Relaxed crystal structures

HfZrO4 (P21/m), relaxed in r2SCAN:
{"group": "P2_1/m", "cell": {"a": 5.559, "b": 3.333, "c": 6.483, "beta": 89.74}, "sites": [["Zr", "2e", 0.2478, 0.25, 0.1097], ["Hf", "2e", 0.7479, 0.25, 0.3922], ["O", "2e", 0.3611, 0.25, 0.4263], ["O", "2e", 0.8597, 0.25, 0.0777], ["O", "2e", 0.0235, 0.75, 0.3411], ["O", "2e", 0.5222, 0.75, 0.1607]]}

Hf2ZrO6 (P42/nmc), relaxed in r2SCAN:
{"group": "P4_2/nmc", "origin": 1, "cell": {"a": 3.585, "c": 15.633}, "sites": [["Zr", "2a", 0, 0, 0], ["Hf", "4c", 0, 0, 0.3331], ["O", "4d", 0, 0.5, 0.0661], ["O", "4d", 0, 0.5, 0.3982], ["O", "4d", 0, 0.5, 0.7321]]}

LuZrTaO6 (Pmn21), relaxed in r2SCAN:
{"group": "Pmn2_1", "cell": {"a": 3.445, "b": 5.406, "c": 11.182}, "sites": [["Zr", "2a", 0, 0.2952, 0], ["Lu", "2a", 0, 0.1875, 0.3516], ["Ta", "2a", 0, 0.3194, 0.6943], ["O", "2a", 0, 0.3949, 0.1778], ["O", "2a", 0, 0.4134, 0.5225], ["O", "2a", 0, 0.5177, 0.843], ["O", "2a", 0, 0.85, 0.1712], ["O", "2a", 0, 0.9029, 0.5063], ["O", "2a", 0, 1.052, 0.8282]]}

Hf2ZrO6 (P-62m), relaxed in r2SCAN:
{"group": "P-62m", "cell": {"a": 5.588, "c": 3.281}, "sites": [["Zr", "1b", 0, 0, 0.5], ["Hf", "2c", "1/3", "2/3", 0], ["O", "3f", 0.2621, 0, 0], ["O", "3g", 0.5947, 0, 0.5]]}

Hf2ZrO6 (P-3m1), relaxed in r2SCAN:
{"group": "P-3m1", "cell": {"a": 3.584, "c": 8.78}, "sites": [["Zr", "1a", 0, 0, 0], ["Hf", "2d", "1/3", "2/3", 0.3343], ["O", "2c", 0, 0, 0.2518], ["O", "2d", "1/3", "2/3", 0.0847], ["O", "2d", "1/3", "2/3", 0.583]]}

Hf2ZrO6 (Pmn21), relaxed in r2SCAN:
{"group": "Pmn2_1", "cell": {"a": 3.441, "b": 15.488, "c": 3.791}, "sites": [["Hf", "2a", 0, 0.0792, 0], ["Hf", "2a", 0, 0.4131, 0.0026], ["Zr", "2a", 0, 0.7457, 0.0017], ["O", "2a", 0, 0.0188, 0.5071], ["O", "2a", 0, 0.1895, 0.6561], ["O", "2a", 0, 0.3521, 0.493], ["O", "2a", 0, 0.5231, 0.3432], ["O", "2a", 0, 0.6835, 0.5122], ["O", "2a", 0, 0.8566, 0.6506]]}
